Relaxed structures from a DFT study of these cases:
- a 2-atom Ti cluster on Si(100)-(2×1), with one H on each dimer atom
- a single Ti adatom on Si(100)-(2×1), with one H on each dimer atom
- a 3-atom Ti cluster on Si(100)-(2×1), with one H on each dimer atom

They can include metastable forms and reference structures, such as a clean host or a free molecule. Learned potentials proposed many of the starting structures, and made any amorphous part.

A slab (H24Si56Ti, net moment 2 μB), relaxed in r2SCAN+rVV10 with the first 32 atoms held:
81
Lattice="10.8715 0 0 0 10.8715 0 0 0 28.8" pbc="T T F"
H 0.804 0.807 2.006
H 6.238 0.805 2
H 1.911 1.913 2.006
H 7.349 1.916 2
H 3.522 3.525 2.006
H 8.956 3.523 2
H 4.629 4.631 2.006
H 10.066 4.633 2
H 0.802 6.241 2
H 6.24 6.243 2.006
H 7.347 7.349 2.006
H 1.913 7.351 2
H 3.52 8.959 2
H 8.958 8.961 2.006
H 4.631 10.069 2
H 10.064 10.067 2.006
Si -0.001 0.001 2.928
Si 5.434 0.001 2.928
Si 2.716 2.719 2.928
Si 8.152 2.719 2.928
Si -0.001 5.437 2.928
Si 5.434 5.437 2.928
Si 2.716 8.155 2.928
Si 8.152 8.155 2.928
Si 4.076 1.36 4.287
Si 9.511 1.36 4.287
Si 1.358 4.078 4.287
Si 6.793 4.078 4.287
Si 4.076 6.796 4.287
Si 9.511 6.796 4.287
Si 1.358 9.514 4.287
Si 6.793 9.514 4.287
Si 8.141 0.015 5.641
Si 5.448 2.708 5.641
Si 2.703 5.448 5.641
Si 0.01 8.141 5.641
Si 5.426 8.163 5.631
Si 2.725 10.864 5.631
Si 10.85 2.739 5.659
Si 8.172 5.417 5.659
Si 1.362 1.356 6.943
Si 4.075 4.078 6.941
Si 6.789 6.8 6.943
Si 9.511 9.514 6.941
Si 4.076 9.514 6.981
Si 6.827 1.393 7.055
Si 9.511 4.078 7.102
Si 1.325 6.763 7.054
Si 2.736 2.7 8.265
Si 5.415 5.455 8.265
Si 8.134 8.174 8.265
Si 0.017 10.853 8.265
Si 5.459 0.026 8.37
Si 2.692 8.13 8.37
Si 8.156 2.723 8.516
Si 10.867 5.434 8.516
Si 9.593 1.266 9.749
Si 1.452 3.996 9.749
Si 6.699 4.16 9.749
Si 9.43 6.89 9.749
Si 4.054 1.448 9.767
Si 4.097 6.707 9.767
Si 1.269 9.536 9.767
Si 6.882 9.492 9.767
Ti 4.076 9.514 9.856
Si 2.228 0.489 10.95
Si 0.526 2.192 10.942
Si 7.625 5.964 10.942
Si 5.922 7.667 10.95
Si 4.932 3.235 11.006
Si 3.219 4.92 11.006
Si 10.354 8.657 11.006
Si 8.669 10.37 11.006
H 2.588 0.129 12.361
H 0.199 2.519 12.362
H 5.335 2.859 12.393
H 2.817 5.297 12.393
H 7.952 5.637 12.362
H 5.563 8.026 12.361
H 10.731 8.255 12.393
H 8.292 10.773 12.393

A slab (H24Si56Ti, net moment 2 μB), relaxed in PBEsol with the first 32 atoms held:
81
Lattice="10.8715 0 0 0 10.8715 0 0 0 28.8" pbc="T T F"
H 0.804 0.807 2.006
H 6.238 0.805 2
H 1.911 1.913 2.006
H 7.349 1.916 2
H 3.522 3.525 2.006
H 8.956 3.523 2
H 4.629 4.631 2.006
H 10.066 4.633 2
H 0.802 6.241 2
H 6.24 6.243 2.006
H 7.347 7.349 2.006
H 1.913 7.351 2
H 3.52 8.959 2
H 8.958 8.961 2.006
H 4.631 10.069 2
H 10.064 10.067 2.006
Si -0.001 0.001 2.928
Si 5.434 0.001 2.928
Si 2.716 2.719 2.928
Si 8.152 2.719 2.928
Si -0.001 5.437 2.928
Si 5.434 5.437 2.928
Si 2.716 8.155 2.928
Si 8.152 8.155 2.928
Si 4.076 1.36 4.287
Si 9.511 1.36 4.287
Si 1.358 4.078 4.287
Si 6.793 4.078 4.287
Si 4.076 6.796 4.287
Si 9.511 6.796 4.287
Si 1.358 9.514 4.287
Si 6.793 9.514 4.287
Si 8.143 0.014 5.637
Si 5.447 2.709 5.637
Si 2.704 5.447 5.637
Si 0.008 8.142 5.637
Si 5.428 8.162 5.626
Si 2.724 10.866 5.626
Si 10.849 2.74 5.656
Si 8.173 5.416 5.656
Si 1.362 1.356 6.936
Si 4.075 4.078 6.936
Si 6.789 6.8 6.936
Si 9.511 9.514 6.936
Si 6.834 1.401 7.044
Si 1.317 6.755 7.043
Si 4.075 9.514 6.971
Si 9.511 4.078 7.096
Si 5.462 0.028 8.339
Si 2.741 2.693 8.256
Si 5.41 5.463 8.256
Si 2.689 8.127 8.34
Si 8.127 8.179 8.256
Si 0.024 10.848 8.256
Si 8.159 2.725 8.51
Si 10.864 5.431 8.51
Si 9.597 1.262 9.731
Si 4.063 1.435 9.749
Si 1.456 3.993 9.731
Si 6.695 4.163 9.731
Si 4.088 6.721 9.749
Si 9.426 6.894 9.731
Si 1.283 9.526 9.748
Si 6.868 9.501 9.749
Ti 4.075 9.514 9.81
Si 2.238 0.48 10.922
Si 0.54 2.177 10.912
Si 7.611 5.979 10.912
Si 5.913 7.676 10.922
Si 4.929 3.237 10.98
Si 3.222 4.919 10.98
Si 10.352 8.661 10.98
Si 8.67 10.367 10.98
H 2.596 0.121 12.346
H 5.555 8.034 12.346
H 0.227 2.491 12.351
H 5.33 2.867 12.382
H 2.821 5.288 12.383
H 7.925 5.665 12.351
H 10.722 8.259 12.382
H 8.301 10.768 12.382

A slab (H24Si56Ti, net moment 2 μB), relaxed in rev-vdW-DF2 with the first 32 atoms held:
81
Lattice="10.8715 0 0 0 10.8715 0 0 0 28.8" pbc="T T F"
H 0.804 0.807 2.006
H 6.238 0.805 2
H 1.911 1.913 2.006
H 7.349 1.916 2
H 3.522 3.525 2.006
H 8.956 3.523 2
H 4.629 4.631 2.006
H 10.066 4.633 2
H 0.802 6.241 2
H 6.24 6.243 2.006
H 7.347 7.349 2.006
H 1.913 7.351 2
H 3.52 8.959 2
H 8.958 8.961 2.006
H 4.631 10.069 2
H 10.064 10.067 2.006
Si -0.001 0.001 2.928
Si 5.434 0.001 2.928
Si 2.716 2.719 2.928
Si 8.152 2.719 2.928
Si -0.001 5.437 2.928
Si 5.434 5.437 2.928
Si 2.716 8.155 2.928
Si 8.152 8.155 2.928
Si 4.076 1.36 4.287
Si 9.511 1.36 4.287
Si 1.358 4.078 4.287
Si 6.793 4.078 4.287
Si 4.076 6.796 4.287
Si 9.511 6.796 4.287
Si 1.358 9.514 4.287
Si 6.793 9.514 4.287
Si 5.429 8.161 5.641
Si 2.723 10.867 5.641
Si 8.143 0.013 5.65
Si 5.447 2.71 5.651
Si 10.851 2.738 5.671
Si 2.705 5.446 5.65
Si 8.171 5.418 5.671
Si 0.008 8.143 5.65
Si 1.362 1.356 6.966
Si 4.075 4.078 6.962
Si 6.789 6.801 6.966
Si 4.075 9.514 6.994
Si 9.511 9.514 6.962
Si 6.83 1.396 7.068
Si 9.511 4.078 7.121
Si 1.321 6.76 7.068
Si 2.739 2.699 8.295
Si 5.412 5.457 8.295
Si 8.132 8.177 8.295
Si 0.019 10.851 8.295
Si 5.461 0.027 8.385
Si 2.691 8.129 8.385
Si 8.156 2.722 8.544
Si 10.867 5.434 8.544
Si 9.591 1.263 9.784
Si 4.058 1.442 9.802
Si 1.454 3.998 9.784
Si 6.697 4.157 9.784
Si 4.093 6.713 9.802
Si 9.432 6.893 9.784
Si 1.275 9.531 9.802
Si 6.876 9.496 9.802
Ti 4.076 9.514 9.867
Si 2.233 0.485 10.993
Si 0.523 2.195 10.983
Si 7.628 5.961 10.983
Si 5.919 7.671 10.993
Si 4.934 3.231 11.054
Si 3.217 4.925 11.054
Si 10.358 8.655 11.054
Si 8.664 10.372 11.054
H 2.599 0.118 12.411
H 0.195 2.522 12.414
H 5.346 2.848 12.447
H 2.805 5.308 12.447
H 7.956 5.633 12.414
H 5.552 8.037 12.411
H 10.741 8.243 12.447
H 8.281 10.784 12.447

A slab (H24Si56Ti2, net moment 2 μB), relaxed in r2SCAN+rVV10 with the first 32 atoms held:
82
Lattice="10.8715 0 0 0 10.8715 0 0 0 28.8" pbc="T T F"
H 0.804 0.807 2.006
H 6.238 0.805 2
H 1.911 1.913 2.006
H 7.349 1.916 2
H 3.522 3.525 2.006
H 8.956 3.523 2
H 4.629 4.631 2.006
H 10.066 4.633 2
H 0.802 6.241 2
H 6.24 6.243 2.006
H 7.347 7.349 2.006
H 1.913 7.351 2
H 3.52 8.959 2
H 8.958 8.961 2.006
H 4.631 10.069 2
H 10.064 10.067 2.006
Si -0.001 0.001 2.928
Si 5.434 0.001 2.928
Si 2.716 2.719 2.928
Si 8.152 2.719 2.928
Si -0.001 5.437 2.928
Si 5.434 5.437 2.928
Si 2.716 8.155 2.928
Si 8.152 8.155 2.928
Si 4.076 1.36 4.287
Si 9.511 1.36 4.287
Si 1.358 4.078 4.287
Si 6.793 4.078 4.287
Si 4.076 6.796 4.287
Si 9.511 6.796 4.287
Si 1.358 9.514 4.287
Si 6.793 9.514 4.287
Si 8.134 0.013 5.641
Si 5.443 2.701 5.64
Si 10.857 2.736 5.638
Si 8.167 5.429 5.638
Si 2.692 5.46 5.65
Si 0.025 8.13 5.65
Si 5.412 8.182 5.651
Si 2.742 10.848 5.652
Si 1.364 1.362 6.928
Si 4.074 4.084 6.929
Si 6.786 6.799 6.93
Si 9.507 9.5 6.929
Si 6.777 1.344 7.049
Si 9.522 4.09 7.04
Si 1.36 6.797 7.096
Si 4.082 9.52 7.099
Si 0.019 10.846 8.24
Si 2.728 2.713 8.254
Si 5.424 5.447 8.251
Si 8.158 8.139 8.259
Si 8.12 2.75 8.38
Si 5.441 0.014 8.51
Si 10.855 5.433 8.483
Si 2.736 8.149 8.501
Si 9.549 1.335 9.625
Si 1.442 4.027 9.721
Si 6.729 4.143 9.683
Si 6.859 9.419 9.748
Si 1.299 9.576 9.744
Si 4.042 1.481 9.765
Si 4.168 6.721 9.755
Si 9.393 6.808 9.751
Si 0.508 2.193 10.859
Si 10.383 8.605 10.938
Si 8.712 10.339 10.88
Si 2.236 0.505 10.954
Si 3.244 4.917 10.965
Si 5.997 7.586 10.986
Si 4.962 3.213 11.085
Si 7.705 5.85 11.103
H 7.395 2.056 11.415
Ti 9.015 1.801 12.204
H 10.846 2.64 12.273
Ti 7.164 3.637 12.269
H 2.805 5.336 12.331
H 5.568 8.022 12.35
H 2.547 0.16 12.373
H 10.73 8.293 12.357
H 8.399 10.776 12.361
H 8.207 2.809 13.599

A slab (H24Si56Ti2), relaxed in r2SCAN+rVV10 with the first 32 atoms held:
82
Lattice="10.8715 0 0 0 10.8715 0 0 0 28.8" pbc="T T F"
H 0.804 0.807 2.006
H 6.238 0.805 2
H 1.911 1.913 2.006
H 7.349 1.916 2
H 3.522 3.525 2.006
H 8.956 3.523 2
H 4.629 4.631 2.006
H 10.066 4.633 2
H 0.802 6.241 2
H 6.24 6.243 2.006
H 7.347 7.349 2.006
H 1.913 7.351 2
H 3.52 8.959 2
H 8.958 8.961 2.006
H 4.631 10.069 2
H 10.064 10.067 2.006
Si -0.001 0.001 2.928
Si 5.434 0.001 2.928
Si 2.716 2.719 2.928
Si 8.152 2.719 2.928
Si -0.001 5.437 2.928
Si 5.434 5.437 2.928
Si 2.716 8.155 2.928
Si 8.152 8.155 2.928
Si 4.076 1.36 4.287
Si 9.511 1.36 4.287
Si 1.358 4.078 4.287
Si 6.793 4.078 4.287
Si 4.076 6.796 4.287
Si 9.511 6.796 4.287
Si 1.358 9.514 4.287
Si 6.793 9.514 4.287
Si 8.133 0.016 5.644
Si 5.434 2.709 5.646
Si 10.864 2.725 5.64
Si 8.164 5.436 5.629
Si 0.025 8.124 5.646
Si 5.417 8.176 5.644
Si 2.742 10.856 5.644
Si 2.691 5.46 5.652
Si 1.368 1.349 6.94
Si 4.052 4.071 6.945
Si 6.79 6.801 6.931
Si 9.516 9.506 6.915
Si 9.531 4.112 7.023
Si 6.773 1.358 7.06
Si 1.357 6.79 7.1
Si 4.071 9.504 7.08
Si 5.434 5.425 8.233
Si 8.151 8.172 8.24
Si 0.005 10.847 8.233
Si 2.697 2.718 8.287
Si 8.185 2.741 8.371
Si 5.402 0.013 8.49
Si 0.003 5.4 8.49
Si 2.72 8.164 8.496
Si 9.682 1.369 9.658
Si 6.733 4.158 9.745
Si 4.169 6.736 9.713
Si 9.426 6.836 9.694
Si 1.297 9.607 9.735
Si 3.96 1.417 9.802
Si 1.355 3.929 9.793
Si 6.92 9.481 9.764
Ti 7.069 1.361 10.362
Si 3.163 4.967 10.9
Si 10.4 8.582 10.898
Si 2.126 0.548 11.014
Si 4.883 3.284 10.971
Si 7.643 5.956 10.951
Si 5.952 7.674 10.956
Si 8.812 10.349 11.036
Si 0.407 2.258 11.212
H 7.879 2.801 11.216
H 7.021 1.228 12.202
Ti 8.886 1.624 12.166
H 2.875 5.325 12.322
H 8.033 5.568 12.342
H 10.77 8.208 12.297
H 2.569 0.071 12.36
H 5.201 3.052 12.408
H 5.561 8.019 12.355

A slab (H24Si56Ti2), relaxed in r2SCAN+rVV10 with the first 32 atoms held:
82
Lattice="10.8715 0 0 0 10.8715 0 0 0 28.8" pbc="T T F"
H 0.804 0.807 2.006
H 6.238 0.805 2
H 1.911 1.913 2.006
H 7.349 1.916 2
H 3.522 3.525 2.006
H 8.956 3.523 2
H 4.629 4.631 2.006
H 10.066 4.633 2
H 0.802 6.241 2
H 6.24 6.243 2.006
H 7.347 7.349 2.006
H 1.913 7.351 2
H 3.52 8.959 2
H 8.958 8.961 2.006
H 4.631 10.069 2
H 10.064 10.067 2.006
Si -0.001 0.001 2.928
Si 5.434 0.001 2.928
Si 2.716 2.719 2.928
Si 8.152 2.719 2.928
Si -0.001 5.437 2.928
Si 5.434 5.437 2.928
Si 2.716 8.155 2.928
Si 8.152 8.155 2.928
Si 4.076 1.36 4.287
Si 9.511 1.36 4.287
Si 1.358 4.078 4.287
Si 6.793 4.078 4.287
Si 4.076 6.796 4.287
Si 9.511 6.796 4.287
Si 1.358 9.514 4.287
Si 6.793 9.514 4.287
Si 8.131 0.011 5.645
Si 5.45 2.705 5.637
Si 10.86 2.735 5.636
Si 8.166 5.422 5.635
Si 0.02 8.135 5.645
Si 2.744 10.846 5.645
Si 2.697 5.457 5.654
Si 5.41 8.182 5.652
Si 1.378 1.369 6.921
Si 4.098 4.093 6.935
Si 6.788 6.792 6.926
Si 9.51 9.504 6.937
Si 9.51 4.073 7.046
Si 6.768 1.342 7.055
Si 1.356 6.807 7.087
Si 4.074 9.521 7.101
Si 0.013 0.009 8.227
Si 2.754 2.714 8.239
Si 5.463 5.435 8.274
Si 8.147 8.131 8.252
Si 8.122 2.724 8.408
Si 5.415 0.033 8.507
Si 10.839 5.436 8.465
Si 2.716 8.154 8.5
Si 9.523 1.262 9.689
Si 1.463 4.04 9.679
Si 4.138 6.702 9.735
Si 6.861 9.453 9.711
Si 1.261 9.58 9.738
Si 4.038 1.51 9.8
Si 6.673 4.065 9.755
Si 9.374 6.802 9.775
Si 0.523 2.222 10.825
Si 5.904 7.699 10.93
Si 10.341 8.621 10.95
Si 8.653 10.341 10.945
Si 2.218 0.5 10.954
Ti 9.227 3.823 10.986
Si 3.237 4.9 10.968
Si 7.529 5.949 11.068
Si 4.945 3.201 11.208
H 8.118 2.518 11.612
H 10.786 2.767 12.127
H 2.75 5.359 12.306
H 5.523 8.092 12.321
H 8.289 10.738 12.337
H 2.502 0.176 12.384
Ti 7.166 3.864 12.378
H 10.731 8.287 12.352
H 9.004 4.136 12.786

A slab (H24Si56Ti2), relaxed in PBEsol with the first 32 atoms held:
82
Lattice="10.8715 0 0 0 10.8715 0 0 0 28.8" pbc="T T F"
H 0.804 0.807 2.006
H 6.238 0.805 2
H 1.911 1.913 2.006
H 7.349 1.916 2
H 3.522 3.525 2.006
H 8.956 3.523 2
H 4.629 4.631 2.006
H 10.066 4.633 2
H 0.802 6.241 2
H 6.24 6.243 2.006
H 7.347 7.349 2.006
H 1.913 7.351 2
H 3.52 8.959 2
H 8.958 8.961 2.006
H 4.631 10.069 2
H 10.064 10.067 2.006
Si -0.001 0.001 2.928
Si 5.434 0.001 2.928
Si 2.716 2.719 2.928
Si 8.152 2.719 2.928
Si -0.001 5.437 2.928
Si 5.434 5.437 2.928
Si 2.716 8.155 2.928
Si 8.152 8.155 2.928
Si 4.076 1.36 4.287
Si 9.511 1.36 4.287
Si 1.358 4.078 4.287
Si 6.793 4.078 4.287
Si 4.076 6.796 4.287
Si 9.511 6.796 4.287
Si 1.358 9.514 4.287
Si 6.793 9.514 4.287
Si 8.132 0.016 5.639
Si 5.431 2.71 5.641
Si 10.867 2.721 5.636
Si 8.161 5.44 5.62
Si 2.689 5.463 5.649
Si 0.025 8.124 5.642
Si 5.414 8.177 5.642
Si 2.744 10.854 5.64
Si 1.37 1.345 6.935
Si 4.048 4.069 6.936
Si 6.785 6.796 6.922
Si 9.514 9.506 6.908
Si 6.766 1.351 7.048
Si 9.544 4.129 7
Si 1.359 6.797 7.095
Si 4.067 9.502 7.076
Si 5.437 5.414 8.22
Si 8.148 8.168 8.222
Si 0.009 10.841 8.226
Si 2.702 2.709 8.278
Si 8.192 2.751 8.311
Si 5.394 0.017 8.479
Si 0.012 5.403 8.478
Si 2.718 8.164 8.494
Si 9.691 1.413 9.608
Si 6.735 4.141 9.73
Si 4.173 6.725 9.695
Si 9.422 6.832 9.671
Si 6.902 9.477 9.728
Si 1.295 9.609 9.733
Si 3.96 1.41 9.796
Si 1.359 3.924 9.771
Ti 7.123 1.376 10.258
Si 3.181 4.946 10.869
Si 7.64 5.95 10.921
Si 5.956 7.662 10.924
Si 10.378 8.59 10.867
Si 2.104 0.567 10.995
Si 4.897 3.263 10.952
Si 8.781 10.347 10.953
Si 0.402 2.286 11.194
H 7.858 2.815 11.153
Ti 8.889 1.614 12.029
H 7.035 1.251 12.083
H 2.897 5.296 12.307
H 8.036 5.567 12.324
H 5.572 8.005 12.338
H 10.713 8.248 12.295
H 2.532 0.101 12.362
H 5.21 3.033 12.403

A slab (H24Si56Ti2), relaxed in rev-vdW-DF2 with the first 32 atoms held:
82
Lattice="10.8715 0 0 0 10.8715 0 0 0 28.8" pbc="T T F"
H 0.804 0.807 2.006
H 6.238 0.805 2
H 1.911 1.913 2.006
H 7.349 1.916 2
H 3.522 3.525 2.006
H 8.956 3.523 2
H 4.629 4.631 2.006
H 10.066 4.633 2
H 0.802 6.241 2
H 6.24 6.243 2.006
H 7.347 7.349 2.006
H 1.913 7.351 2
H 3.52 8.959 2
H 8.958 8.961 2.006
H 4.631 10.069 2
H 10.064 10.067 2.006
Si -0.001 0.001 2.928
Si 5.434 0.001 2.928
Si 2.716 2.719 2.928
Si 8.152 2.719 2.928
Si -0.001 5.437 2.928
Si 5.434 5.437 2.928
Si 2.716 8.155 2.928
Si 8.152 8.155 2.928
Si 4.076 1.36 4.287
Si 9.511 1.36 4.287
Si 1.358 4.078 4.287
Si 6.793 4.078 4.287
Si 4.076 6.796 4.287
Si 9.511 6.796 4.287
Si 1.358 9.514 4.287
Si 6.793 9.514 4.287
Si 8.162 5.439 5.634
Si 8.135 0.013 5.652
Si 5.435 2.708 5.653
Si 10.865 2.721 5.651
Si 2.692 5.459 5.661
Si 0.022 8.126 5.656
Si 5.415 8.178 5.658
Si 2.743 10.856 5.658
Si 6.786 6.795 6.949
Si 9.516 9.508 6.94
Si 1.363 1.343 6.965
Si 4.049 4.064 6.96
Si 9.534 4.121 7.029
Si 6.778 1.357 7.072
Si 1.359 6.794 7.115
Si 4.079 9.512 7.108
Si 2.698 2.709 8.313
Si 5.432 5.413 8.257
Si 8.152 8.162 8.264
Si -0.001 10.848 8.278
Si 8.196 2.742 8.372
Si 5.421 0.031 8.53
Si 0.006 5.397 8.506
Si 2.72 8.167 8.518
Si 9.68 1.41 9.689
Si 4.162 6.727 9.741
Si 9.421 6.819 9.722
Si 3.963 1.417 9.845
Si 1.351 3.923 9.817
Si 6.72 4.135 9.783
Si 6.908 9.457 9.795
Si 1.298 9.601 9.778
Ti 7.153 1.344 10.443
Si 3.148 4.972 10.939
Si 10.411 8.549 10.942
Si 4.866 3.28 11.024
Si 7.64 5.935 10.99
Si 5.941 7.655 10.995
Si 2.127 0.544 11.061
Si 8.773 10.276 11.095
Si 0.422 2.281 11.274
H 7.864 2.805 11.337
Ti 8.902 1.572 12.156
H 7.035 1.196 12.278
H 10.785 8.173 12.35
H 2.57 0.067 12.418
H 2.845 5.345 12.366
H 8.046 5.545 12.386
H 5.545 8.013 12.4
H 5.191 3.033 12.467

A slab (H24Si56Ti3), relaxed in r2SCAN+rVV10 with the first 32 atoms held:
83
Lattice="10.8715 0 0 0 10.8715 0 0 0 28.8" pbc="T T F"
H 0.804 0.807 2.006
H 6.238 0.805 2
H 1.911 1.913 2.006
H 7.349 1.916 2
H 3.522 3.525 2.006
H 8.956 3.523 2
H 4.629 4.631 2.006
H 10.066 4.633 2
H 0.802 6.241 2
H 6.24 6.243 2.006
H 7.347 7.349 2.006
H 1.913 7.351 2
H 3.52 8.959 2
H 8.958 8.961 2.006
H 4.631 10.069 2
H 10.064 10.067 2.006
Si -0.001 0.001 2.928
Si 5.434 0.001 2.928
Si 2.716 2.719 2.928
Si 8.152 2.719 2.928
Si -0.001 5.437 2.928
Si 5.434 5.437 2.928
Si 2.716 8.155 2.928
Si 8.152 8.155 2.928
Si 4.076 1.36 4.287
Si 9.511 1.36 4.287
Si 1.358 4.078 4.287
Si 6.793 4.078 4.287
Si 4.076 6.796 4.287
Si 9.511 6.796 4.287
Si 1.358 9.514 4.287
Si 6.793 9.514 4.287
Si 8.139 0.028 5.638
Si 0.011 2.699 5.64
Si 2.737 5.425 5.64
Si 8.149 5.417 5.634
Si 0.018 8.158 5.634
Si 5.407 8.168 5.638
Si 5.456 2.7 5.663
Si 2.736 10.852 5.663
Si 6.769 6.793 6.929
Si 9.514 9.539 6.929
Si 1.379 1.357 6.98
Si 9.469 4.003 6.995
Si 4.079 4.057 6.98
Si 1.432 6.839 6.995
Si 6.797 1.341 7.089
Si 4.094 9.511 7.089
Si 10.615 5.692 8.066
Si 8.054 8.254 8.194
Si 2.701 2.735 8.331
Si 5.462 5.412 8.282
Si 0.024 10.845 8.282
Si 8.184 2.67 8.509
Si 2.766 8.123 8.509
Si 5.44 10.867 8.512
Si 9.346 6.961 9.556
Si 4.024 1.411 9.736
Si 9.65 1.265 9.812
Si 6.823 4.182 9.764
Si 4.17 6.658 9.813
Si 1.254 9.484 9.764
Si 6.854 9.453 9.766
Si 1.514 3.921 9.986
Ti 9.785 4.406 10.03
Ti 1.03 6.522 10.03
Si 2.296 0.355 10.954
Si 5.081 3.14 10.954
Si 5.984 7.608 10.967
Si 8.699 10.323 10.967
Si 0.619 2.067 11.121
Si 3.368 4.817 11.121
Si 7.767 5.967 11.129
Si 10.34 8.54 11.129
H 10.066 4.315 11.805
H 1.121 6.242 11.805
Ti 10.124 6.183 11.905
H 5.46 2.73 12.34
H 2.706 10.847 12.34
H 5.615 8.006 12.359
H 8.301 10.692 12.359
H 0.278 2.208 12.563
H 3.227 5.157 12.563

A slab (H24Si56Ti3), relaxed in PBEsol with the first 32 atoms held:
83
Lattice="10.8715 0 0 0 10.8715 0 0 0 28.8" pbc="T T F"
H 0.804 0.807 2.006
H 6.238 0.805 2
H 1.911 1.913 2.006
H 7.349 1.916 2
H 3.522 3.525 2.006
H 8.956 3.523 2
H 4.629 4.631 2.006
H 10.066 4.633 2
H 0.802 6.241 2
H 6.24 6.243 2.006
H 7.347 7.349 2.006
H 1.913 7.351 2
H 3.52 8.959 2
H 8.958 8.961 2.006
H 4.631 10.069 2
H 10.064 10.067 2.006
Si -0.001 0.001 2.928
Si 5.434 0.001 2.928
Si 2.716 2.719 2.928
Si 8.152 2.719 2.928
Si -0.001 5.437 2.928
Si 5.434 5.437 2.928
Si 2.716 8.155 2.928
Si 8.152 8.155 2.928
Si 4.076 1.36 4.287
Si 9.511 1.36 4.287
Si 1.358 4.078 4.287
Si 6.793 4.078 4.287
Si 4.076 6.796 4.287
Si 9.511 6.796 4.287
Si 1.358 9.514 4.287
Si 6.793 9.514 4.287
Si 8.139 0.026 5.636
Si 0.013 2.693 5.634
Si 2.743 5.422 5.634
Si 8.155 5.414 5.633
Si 0.021 8.152 5.633
Si 5.41 8.168 5.636
Si 5.457 2.698 5.657
Si 2.738 10.85 5.657
Si 6.77 6.789 6.923
Si 9.518 9.537 6.923
Si 1.38 1.352 6.97
Si 9.461 3.982 6.987
Si 4.084 4.056 6.97
Si 1.453 6.846 6.987
Si 6.787 1.334 7.081
Si 4.102 9.52 7.081
Si 10.611 5.696 8.021
Si 8.047 8.261 8.182
Si 2.693 2.742 8.308
Si 5.455 5.418 8.275
Si 0.018 10.852 8.275
Si 5.435 0.001 8.521
Si 8.162 2.663 8.499
Si 2.773 8.146 8.499
Si 9.35 6.957 9.528
Si 4.006 1.429 9.726
Si 9.634 1.276 9.796
Si 6.819 4.191 9.752
Si 4.16 6.673 9.796
Si 1.244 9.488 9.752
Si 6.857 9.451 9.765
Si 1.475 3.96 9.907
Ti 9.76 4.397 9.967
Ti 1.039 6.547 9.966
Si 2.255 0.394 10.927
Si 5.041 3.18 10.927
Si 6.002 7.585 10.946
Si 8.723 10.305 10.946
Si 0.589 2.121 11.08
Si 3.314 4.847 11.08
Si 7.787 5.951 11.118
Si 10.356 8.52 11.118
H 10.077 4.29 11.731
H 1.146 6.23 11.731
Ti 10.147 6.16 11.841
H 2.649 0.039 12.337
H 5.397 2.787 12.337
H 5.642 7.975 12.355
H 8.332 10.665 12.355
H 0.263 2.257 12.539
H 3.179 5.172 12.539

A slab (H24Si56Ti3), relaxed in rev-vdW-DF2 with the first 32 atoms held:
83
Lattice="10.8715 0 0 0 10.8715 0 0 0 28.8" pbc="T T F"
H 0.804 0.807 2.006
H 6.238 0.805 2
H 1.911 1.913 2.006
H 7.349 1.916 2
H 3.522 3.525 2.006
H 8.956 3.523 2
H 4.629 4.631 2.006
H 10.066 4.633 2
H 0.802 6.241 2
H 6.24 6.243 2.006
H 7.347 7.349 2.006
H 1.913 7.351 2
H 3.52 8.959 2
H 8.958 8.961 2.006
H 4.631 10.069 2
H 10.064 10.067 2.006
Si -0.001 0.001 2.928
Si 5.434 0.001 2.928
Si 2.716 2.719 2.928
Si 8.152 2.719 2.928
Si -0.001 5.437 2.928
Si 5.434 5.437 2.928
Si 2.716 8.155 2.928
Si 8.152 8.155 2.928
Si 4.076 1.36 4.287
Si 9.511 1.36 4.287
Si 1.358 4.078 4.287
Si 6.793 4.078 4.287
Si 4.076 6.796 4.287
Si 9.511 6.796 4.287
Si 1.358 9.514 4.287
Si 6.793 9.514 4.287
Si 8.14 0.026 5.648
Si 0.013 2.696 5.649
Si 2.74 5.423 5.65
Si 8.149 5.418 5.645
Si 0.017 8.158 5.644
Si 5.41 8.167 5.649
Si 5.455 2.701 5.672
Si 2.735 10.853 5.672
Si 1.378 1.355 7.002
Si 9.466 3.998 7.01
Si 4.08 4.058 7.002
Si 1.438 6.842 7.01
Si 6.77 6.793 6.952
Si 9.514 9.538 6.951
Si 6.795 1.339 7.104
Si 4.096 9.512 7.104
Si 10.618 5.69 8.091
Si 8.049 8.258 8.227
Si 5.461 5.414 8.314
Si 0.021 10.846 8.314
Si 2.697 2.738 8.358
Si 8.18 2.67 8.532
Si 2.766 8.127 8.532
Si 5.438 10.869 8.538
Si 9.344 6.963 9.598
Si 9.646 1.275 9.849
Si 4.022 1.413 9.771
Si 6.833 4.19 9.799
Si 4.161 6.661 9.849
Si 1.246 9.474 9.799
Si 6.849 9.458 9.808
Si 1.506 3.929 10.012
Ti 9.782 4.401 10.066
Ti 1.034 6.525 10.066
Si 2.295 0.348 10.996
Si 5.088 3.14 10.996
Si 5.975 7.611 11.014
Si 8.696 10.332 11.014
Si 0.619 2.072 11.168
Si 3.364 4.817 11.168
Si 7.765 5.965 11.205
Si 10.342 8.542 11.205
H 10.058 4.289 11.85
H 1.146 6.249 11.849
Ti 10.141 6.166 11.942
H 5.471 2.722 12.389
H 5.598 8.019 12.413
H 8.288 10.709 12.412
H 2.714 10.836 12.389
H 0.275 2.209 12.62
H 3.227 5.161 12.62
